Relaxed structures: amorphous Sb12As8Ge7S73

A learned potential made each cell by melting and quenching, and DFT then relaxed it at 0 K.

A cell of the glass, with its volume free (8 As, 7 Ge, 73 S and 12 Sb atoms), relaxed in r2SCAN+rVV10:
100
Lattice="13.937 0 0 0 13.937 0 0 0 13.937" pbc="T T T"
S 8.848 0.53 0.169
S 3.869 9.299 0.238
S 13.561 10.541 0.288
S 3.24 12.649 0.251
Sb 11.879 3.028 0.545
As 12.122 12.259 0.534
Sb 6.566 13.55 0.534
S 1 7.664 0.646
S 3.025 7.504 0.733
S 10.1 11.29 0.866
S 2.372 2.296 1.528
S 13.731 4.424 1.538
S 6.198 6.35 2.071
As 2.174 12.862 2.229
S 4.145 2.545 2.521
S 10.434 2.961 2.578
S 7.597 4.94 2.593
S 0.829 3.13 2.718
S 7.949 9.536 2.724
S 12.771 12.61 2.68
S 7.631 12.927 2.746
S 11.659 8.713 2.789
Sb 13.653 10.365 2.818
Ge 10.059 10.309 2.864
S 2.15 10.702 3.02
S 4.256 13.238 3.183
S 10.82 1.087 3.314
S 6.887 11.186 3.441
S 9.104 5.907 3.583
Sb 3.259 5.639 3.718
S 5.297 7.059 3.764
S 4.082 1.13 4.041
S 10.302 11.779 4.548
S 0.466 0.82 4.632
Ge 12.328 1.639 4.917
S 12.185 3.906 4.903
S 1.8 7.221 4.982
S 13.575 10.126 5.326
S 4.739 9.758 5.524
S 8.781 5.517 5.594
Sb 12.439 7.973 5.608
S 7.036 2.751 5.671
S 8.941 3.469 5.747
S 3.586 4.343 5.78
S 2.473 12.466 6.239
S 10.068 8.497 6.307
Ge 9.776 10.663 6.398
S 13.286 4.25 6.589
S 5.382 0.034 6.806
Sb 0.439 0.058 6.969
S 12.004 0.899 6.998
Sb 2.031 5.837 7.017
S 7.746 11.476 7.003
Sb 2.893 9.964 7.116
Ge 6.117 9.958 7.269
As 5.617 6.475 7.4
S 2.092 1.548 7.842
S 13.793 8.061 7.829
S 11.191 11.687 7.808
S 7.076 8.136 8.025
As 3.609 13.559 7.962
Sb 6.527 2.267 8.078
S 3.687 7.335 8.245
S 8.569 0.903 8.32
As 11.881 3.985 8.403
S 10.866 6.023 8.617
S 4.601 10.749 8.75
S 7.72 4.391 8.956
S 5.911 5.287 9.328
Ge 12.826 6.795 9.381
S 0.647 12.927 9.353
Sb 7.365 13.136 9.594
S 13.644 4.683 9.697
S 9.939 8.948 9.763
Ge 10.51 11.128 9.846
S 13.915 11.094 9.791
S 12.37 11.419 11.1
S 9.234 12.434 11.058
As 2.437 3.047 11.238
S 13.068 7.967 11.247
S 3.336 0.04 11.27
S 6.628 0.813 11.357
S 10.253 2.339 11.377
S 2.409 6.309 11.494
S 0.335 2.038 11.734
S 7.836 7.34 11.661
S 9.608 8.432 11.734
Sb 9.547 4.707 11.758
S 5.667 11.166 11.987
As 4.783 9.065 12.068
S 3.698 1.67 12.444
Ge 8.334 1.822 12.386
As 1.761 12.845 12.487
Sb 0.221 6.198 12.61
S 2.929 4.713 12.708
S 7.561 3.849 12.917
S 6.53 7.985 13.074
S 0.608 0.775 13.282
S 6.904 11.253 13.636
S 11.011 5.186 13.789

A cell of the glass, with its volume free (8 As, 7 Ge, 73 S and 12 Sb atoms), relaxed in r2SCAN+rVV10:
100
Lattice="13.9358 0 0 0 13.9358 0 0 0 13.9358" pbc="T T T"
S 8.695 3.149 0.012
As 12.681 9.126 0.197
S 2.578 6.672 0.255
S 3.926 12.34 0.262
S 8.905 6.386 0.511
Ge 4.519 5.754 0.725
S 5.789 11.696 0.809
S 9.229 8.46 0.962
S 0.414 10.42 1.063
S 13.116 7.22 1.468
S 5.817 7.383 1.472
Sb 1.842 3.813 1.633
S 13.263 12.086 1.554
S 1.702 1.297 1.807
Sb 3.906 0.248 2.009
Sb 3.935 8.908 1.959
S 4.236 4.035 2.149
S 11.749 2.837 2.17
S 8.34 5.729 2.322
S 10.062 11.637 2.37
S 7.06 0.547 2.471
Sb 9.598 0.076 2.85
S 12.089 0.982 2.758
S 11.977 11.59 3.125
S 13.3 8.217 3.267
S 10.096 5.372 3.409
S 3.006 12.565 3.578
S 10.428 3.415 3.701
S 5.372 10.066 3.665
S 6.916 2.065 3.782
S 3.107 7.481 3.829
S 0.894 4.302 3.857
Sb 1.591 0.239 4.728
S 12.278 7.349 4.836
S 0.82 10.557 4.805
S 3.443 1.886 4.941
S 10.334 7.889 5.005
Ge 4.651 8.522 5.074
S 9.458 0.09 5.284
Ge 7.333 0.779 5.623
S 8.517 10.424 5.566
As 1.952 3.445 5.663
S 6.449 7.344 5.755
S 10.453 9.863 5.777
S 5.838 13.121 5.852
S 3.527 5.012 6.154
Sb 1.329 8.578 6.26
S 12.368 12.559 6.505
S 12.778 2.778 6.718
Ge 0.485 11.622 6.72
S 13.102 4.737 6.821
S 3.628 9.249 6.906
S 1.979 13.243 7.034
S 9.965 4.579 7.082
S 7.005 2.007 7.421
S 7.55 10.39 7.358
As 10.603 2.514 7.597
Sb 4.993 0.504 7.791
As 6.6 8.317 7.793
S 0.47 9.974 8.176
Ge 3.026 5.118 8.315
S 8.619 7.453 8.303
Sb 7.984 5.111 8.504
Ge 11.82 12.496 8.637
S 1.652 6.861 8.839
S 9.856 13.5 8.839
S 1.691 3.458 9.016
Sb 13.797 5.235 9.211
S 5.036 11.35 9.192
S 12.077 7.026 9.302
S 4.839 5.285 9.497
S 11.569 2.767 9.672
S 6.037 13.124 9.663
S 13.576 13.394 9.685
S 11.19 10.707 9.852
S 3.368 10.923 10.278
S 3.109 0.372 10.701
As 9.701 12.22 10.736
S 8.143 1.705 10.821
S 9.009 5.225 10.762
Ge 9.826 3.195 11.001
S 4.855 8.159 11.313
As 1.283 1.497 11.385
Sb 4.618 2.283 11.365
S 13.578 4.918 11.618
Sb 3.402 6.138 11.599
Sb 11.971 6.811 11.708
As 13.127 12.526 11.748
S 3.937 9.852 11.962
S 11.028 13.363 12.198
S 13.737 8.474 12.274
S 7.334 9.9 12.47
S 2.609 2.899 12.643
S 5.338 5.012 12.696
S 0.442 0.035 12.976
As 7.968 1.161 13.038
S 10.572 3.061 13.112
S 9.237 9.345 13.085
S 7.077 11.834 13.113
S 5.76 1.284 13.344

A cell of the glass, with its volume free (8 As, 7 Ge, 73 S and 12 Sb atoms), relaxed in r2SCAN+rVV10:
100
Lattice="13.9408 0 0 0 13.9408 0 0 0 13.9408" pbc="T T T"
As 12.661 11.872 0.015
As 5.245 3.642 0.436
Sb 12.937 8.09 0.385
Ge 12.283 4.747 0.659
Sb 10.91 1.796 0.756
S 3.038 3.391 0.833
S 6.969 0.789 0.854
S 6.155 12.841 0.896
S 1.425 9.732 1.094
S 3 13.682 1.437
S 9.803 12.142 1.611
S 10.529 4.017 1.834
S 8.922 10.308 1.838
S 10.475 8.942 1.854
S 13.807 5.635 2.048
S 5.255 7.634 2.094
S 12.486 0.565 2.327
S 4.621 12.703 2.259
S 3.356 6.928 2.432
Sb 3.612 1.813 2.632
Sb 2.219 8.939 3.373
S 11.73 9.311 3.414
S 0.839 11.854 3.484
S 7.092 3.775 3.71
S 5.216 4.632 3.657
S 1.562 2.252 3.925
Sb 12.441 6.61 4.03
As 12.314 1.994 4.058
S 8.222 7.57 4.202
Ge 6.009 7.714 4.233
S 9.985 1.844 4.355
S 6.803 1.862 4.375
Sb 12.506 12.262 4.496
S 9.615 13.808 4.48
S 5.259 9.834 4.568
S 2.183 12.851 4.653
S 0.611 7.629 4.752
As 2.158 4.16 4.949
S 5.18 5.886 5.286
S 13 0.483 5.576
S 12.644 4.822 5.887
S 6.281 1.991 6.332
S 4.255 1.582 6.361
As 8.595 7.852 6.453
S 9.641 13.386 6.529
S 0.542 4.226 6.578
Ge 5.122 10.589 6.671
S 13.528 11.353 6.664
As 8.232 11.631 6.677
S 3.342 3.325 6.829
S 9.463 5.814 6.773
Ge 1.666 12.214 6.759
S 6.154 12.575 6.813
S 6.461 7.527 7.307
S 11.791 8.522 7.261
S 3.044 10.578 7.515
Sb 0.18 8.753 8.008
S 6.205 9.337 8.196
As 0.037 1.174 8.388
S 1.912 13.741 8.351
Sb 11.16 6.474 8.484
S 9.043 11.439 8.821
S 12.232 13.782 8.951
S 9.528 2.612 9.179
S 3.027 5.34 9.515
S 0.048 10.734 9.477
S 4.989 2.122 9.781
S 6.495 3.4 9.914
S 11.212 3.352 9.893
S 9.71 7.889 9.9
S 8.474 13.078 9.875
Sb 0.627 5.073 10.056
S 13.752 7.483 10.263
S 5.329 11.693 10.281
S 0.442 1.853 10.568
S 3.164 8.694 10.581
S 6.179 7.528 10.709
Sb 12.074 1.087 11.047
S 8.222 2.332 11.015
Sb 8.285 6.267 11.082
S 3.63 2.244 11.347
Sb 1.03 9.628 11.406
Ge 3.341 4.487 11.549
Ge 4.09 10.428 11.646
As 7.114 12.289 11.572
S 8.318 10.402 11.818
S 2.285 11.56 12.308
S 1.339 4.978 12.413
Ge 6.889 8.793 12.395
S 9.077 3.31 12.454
S 12.582 9.891 12.555
S 13.6 13.22 12.575
S 5.088 5.191 12.753
S 11.866 6.26 13.012
S 5.793 1.663 13.295
S 8.266 7.324 13.352
S 5.173 9.721 13.479
S 12.907 2.831 13.639
S 10.45 12.43 13.633
S 1.514 8.154 13.709

A cell of the glass, with its volume free (8 As, 7 Ge, 73 S and 12 Sb atoms), relaxed in r2SCAN+rVV10:
100
Lattice="13.8774 0 0 0 13.8774 0 0 0 13.8774" pbc="T T T"
S 10.637 4.516 0.105
S 3.417 0.125 0.392
S 7.53 10.455 0.767
Sb 6.33 12.632 0.862
S 12.554 7.782 0.953
Sb 0.908 0.26 1.077
S 9.741 3.155 1.337
S 2.066 9.151 1.305
Ge 0.793 10.956 1.404
S 8.493 13.773 1.423
S 5.678 7.917 1.775
S 5.175 4.692 1.872
S 4.233 6.512 1.869
S 12.312 13.817 2.534
S 12.796 10.411 2.622
Sb 9.826 11.016 2.586
S 9.354 7.264 2.683
S 1.807 12.472 2.68
S 10.836 6.082 3.387
S 1.46 3.321 3.62
S 4.716 10.81 3.695
S 12.748 12.302 3.751
S 9.463 8.924 3.908
S 7.681 11.887 3.903
S 7.292 1.697 4.059
S 6.663 10.18 4.118
As 4.408 1.83 4.241
S 2.085 1.55 4.414
S 1.614 9.536 4.624
S 10.928 3.035 4.699
S 10.953 11.878 4.698
S 7.673 5.236 4.939
Ge 9.878 4.949 5.119
S 4.932 13.735 5.203
Sb 0.138 4.468 5.411
S 4.831 7.789 5.407
S 12.739 7.958 5.426
Ge 3.665 9.706 5.376
Ge 6.995 3.182 5.601
Sb 9.674 1.217 5.9
S 3.114 12.879 5.936
S 4.781 3.344 5.995
S 6.97 9.85 6.508
S 1.639 6.156 6.6
As 13.233 0.889 6.701
Sb 0.577 8.971 6.825
S 8.428 11.104 6.814
S 3.717 11.311 7.047
S 13.048 11.079 7.081
S 0.441 2.872 7.202
S 10.534 5.517 7.202
Sb 4.023 6.316 7.24
Sb 11.008 7.929 7.165
S 8.265 2.615 7.368
S 7.75 13.058 7.361
S 11.333 1.047 7.854
S 0.684 0.081 8.367
S 3.341 8.256 8.695
As 0.261 11.809 8.887
As 13.304 5.535 9.01
S 4.323 0.267 9.129
S 3.277 3.423 9.131
S 6.793 7.158 9.122
S 12.596 7.731 9.08
As 10.643 11.593 9.124
S 7.595 13.061 9.374
S 4.779 2.173 9.765
S 6.42 5.263 9.838
S 9.729 9.664 9.96
Ge 5.079 8.351 10.064
S 6.004 10.406 10.1
S 9.452 13.201 10.236
S 12.425 11.883 10.424
S 11.683 4.855 10.465
S 1.18 5.949 10.483
S 3.32 13.003 10.529
S 0.729 2.453 11.108
As 2.274 4.105 11.107
S 11.403 1.511 11.304
S 7.766 4.691 11.261
Ge 4.997 11.851 11.532
Ge 12.657 3.309 11.734
S 4.436 7.47 12.002
S 0.11 9.005 11.982
As 8.853 10.389 11.95
S 8.087 8.241 12.265
S 6.596 13.187 12.317
Sb 11.683 8.293 12.549
S 3.836 1.496 12.827
S 11.312 0.497 13.093
S 7.219 5.25 13.167
S 10.74 10.448 13.23
S 4.255 10.751 13.309
S 5.68 2.246 13.365
Sb 5.987 8.877 13.404
Sb 9.083 1.459 13.522
As 5.108 4.403 13.501
S 0.293 12.192 13.519
Sb 0.886 7.527 13.768
S 12.645 4.02 13.868

A cell of the glass, with its volume free (8 As, 7 Ge, 73 S and 12 Sb atoms), relaxed in r2SCAN+rVV10:
100
Lattice="14.0154 0 0 0 14.0154 0 0 0 14.0154" pbc="T T T"
Ge 9.681 9.678 0.001
S 6.671 0.404 0.293
S 3.25 1.721 0.3
S 12.257 7.529 0.366
S 0.758 12.995 0.411
As 7.117 2.583 0.766
S 6.574 9.978 0.861
S 8.587 5.906 1.15
S 3.764 6.822 1.245
Ge 4.702 0.343 1.341
S 9.391 2.272 1.282
S 13.361 8.975 1.325
S 4.063 12.208 1.275
S 0.219 3.054 1.477
S 12.723 1.794 1.817
S 11.929 12.687 2.135
S 9.756 9.598 2.252
S 13.926 4.646 2.736
S 3.386 5.479 2.742
As 9.72 4.808 2.779
Ge 11.829 9.078 2.98
S 4.89 1.262 3.347
Sb 13.541 13.98 3.436
S 1.184 11.753 3.637
S 4.718 9.357 3.71
S 11.914 6.985 3.819
S 7.02 11.866 3.82
S 8.758 0.799 4.04
S 7.815 4.275 3.956
S 4.775 5.775 4.234
Sb 10.662 12.173 4.196
S 9.988 6.531 4.276
S 2.823 12.345 4.497
S 0.073 3.811 4.612
S 1.641 7.64 4.614
S 12.275 10.342 4.737
Sb 2.613 1.238 4.794
Ge 3.855 7.71 4.926
S 2.012 3.665 5.135
Ge 8.811 2.731 5.174
S 12.005 13.902 5.344
Sb 6.99 13.741 5.403
S 7.755 8.646 5.52
Sb 6.012 10.402 5.517
S 10.798 3.327 5.986
S 4.334 1.494 6.535
Sb 1.571 8.955 6.698
S 2.532 12.117 6.664
S 0.855 0.896 6.764
S 13.012 7.248 6.752
S 0.669 12.87 6.841
S 3.921 8.286 7.101
S 8.41 12.552 7.133
S 7.888 2.395 7.21
S 11.501 8.389 7.394
As 10.089 2.183 7.852
Sb 8.014 8.467 7.942
S 10.035 7.036 8.039
S 13.68 3.855 8.095
S 6.836 6.303 8.116
S 0.581 7.164 8.208
S 2.856 4.386 8.324
As 3.598 0.405 8.394
S 11.517 11.592 8.544
S 5.12 12.744 8.557
S 4.686 3.714 9.057
Sb 7.338 13.639 9.101
As 1.316 3.245 9.535
S 9.771 3.737 9.485
S 1.9 10.493 9.616
Sb 12.413 13.583 9.689
Sb 12.761 5.299 9.887
As 0.039 9.227 9.948
S 4.412 1.95 9.987
S 10.82 10.436 10.09
S 6.953 6.218 10.17
S 11.36 3.399 10.745
S 7.458 11.731 10.67
S 10.25 0.019 10.818
S 3.761 6.685 11.048
S 5.603 7.542 10.956
S 0.728 4.77 11.176
Ge 9.581 11.947 11.27
S 13.254 12.24 11.537
S 3.227 13.15 11.651
S 0.534 8.379 11.814
Sb 2.007 10.884 12.102
S 0.311 1.482 12.324
S 3.996 5.114 12.421
S 7.282 3.331 12.681
S 4.068 9.744 12.838
S 11.238 8.489 12.887
Sb 9.138 4.918 12.972
Ge 2.059 0.294 13.111
As 13.03 13.826 13.202
S 7.638 8.944 13.454
As 5.372 11.446 13.539
S 9.883 11.842 13.487
S 10.475 2.978 13.73
S 5.063 5.863 13.958

A cell of the glass, with its volume free (8 As, 7 Ge, 73 S and 12 Sb atoms), relaxed in r2SCAN+rVV10:
100
Lattice="13.992 0 0 0 13.992 0 0 0 13.992" pbc="T T T"
S 8.248 2.646 0.079
S 0.015 10.168 0.065
Sb 9.464 11.078 0.215
S 9.398 7.378 0.351
Sb 11.537 6.209 0.635
S 6.585 2.375 1.139
S 3.424 5.311 1.142
S 6.137 6.965 1.101
Sb 3.365 9.647 1.302
S 13.641 0.125 1.484
S 12.666 10.389 1.499
S 3.399 12.157 1.47
S 11.253 2.894 2.013
S 10.205 4.624 2.148
S 6.854 0.463 2.172
S 8.684 13.9 2.222
S 2.491 2.321 2.642
S 13.154 3.594 2.642
As 6.333 11.13 2.735
Ge 0.372 1.695 2.866
S 8.344 10.174 2.902
S 3.371 6.088 3.08
S 0.29 7.332 3.178
S 4.909 9.396 3.159
Sb 13.788 12.525 3.394
S 1.311 9.026 3.677
S 1.516 5.785 3.857
As 7.965 7.531 3.959
S 11.404 12.427 4.04
S 10.252 7.693 4.171
S 5.019 3.171 4.729
S 0.206 0.649 4.828
S 7.847 5.358 4.821
As 2.971 2.258 4.898
S 6.203 11.908 4.913
Sb 6.023 0.889 4.967
S 3.726 0.099 5.109
Sb 10.261 5.376 5.067
As 11.2 0.406 5.154
S 8.997 13.917 5.495
Sb 8.254 10.672 5.643
S 7.218 8.471 5.893
Sb 1.372 8.622 6.174
S 3.584 9.654 6.254
S 13.954 10.65 6.477
S 8.95 3.085 6.872
S 12.697 3.435 7.217
Sb 13.475 5.761 7.277
S 12.034 13.862 7.288
S 6.45 0.693 7.374
As 8.667 0.937 7.521
S 1.935 5.185 7.527
S 10.352 6.2 7.467
As 10.862 10.555 7.799
Sb 1.73 13.28 7.807
S 7.605 11.342 8.043
Ge 3.463 10.143 8.41
S 10.77 12.779 8.436
Sb 10.625 3.992 8.509
Ge 13.951 10.485 8.72
S 3.787 12.311 8.748
S 2.168 1.536 8.832
S 5.909 4.349 8.815
S 6.702 6.257 8.828
S 8.929 10.041 8.89
S 1.629 9.066 9.222
S 2.37 4.79 9.51
S 12.081 9.557 9.458
S 4.044 1.421 9.604
S 13.105 6.245 9.642
S 5.073 9.158 9.591
S 0.248 12.461 9.617
S 8.354 6.049 9.991
Ge 0.386 4.639 10.514
S 7.244 1.855 10.586
S 13.244 2.702 10.607
As 5.456 10.937 10.919
Ge 6.281 3.848 10.991
S 10.219 1.468 11.658
S 7.498 5.529 11.813
S 9.862 11.782 11.805
Ge 3.897 1.616 11.861
S 7.014 9.72 12.027
S 11.704 12.581 12.123
S 3.534 10.594 12.238
S 1.563 13.535 12.397
As 8.173 0.942 12.458
S 4.633 3.634 12.474
S 11.15 4.804 12.687
S 0.778 4.988 12.665
S 5.086 13.924 12.789
S 1.927 1.497 12.907
S 13.656 8.703 12.857
S 11.323 0.414 13.029
Sb 13.039 3.23 13.011
S 9.965 8.909 13.105
Ge 3.386 12.557 13.283
S 6.985 10.873 13.73
S 5.033 7.899 13.844
S 3.006 6.779 13.886
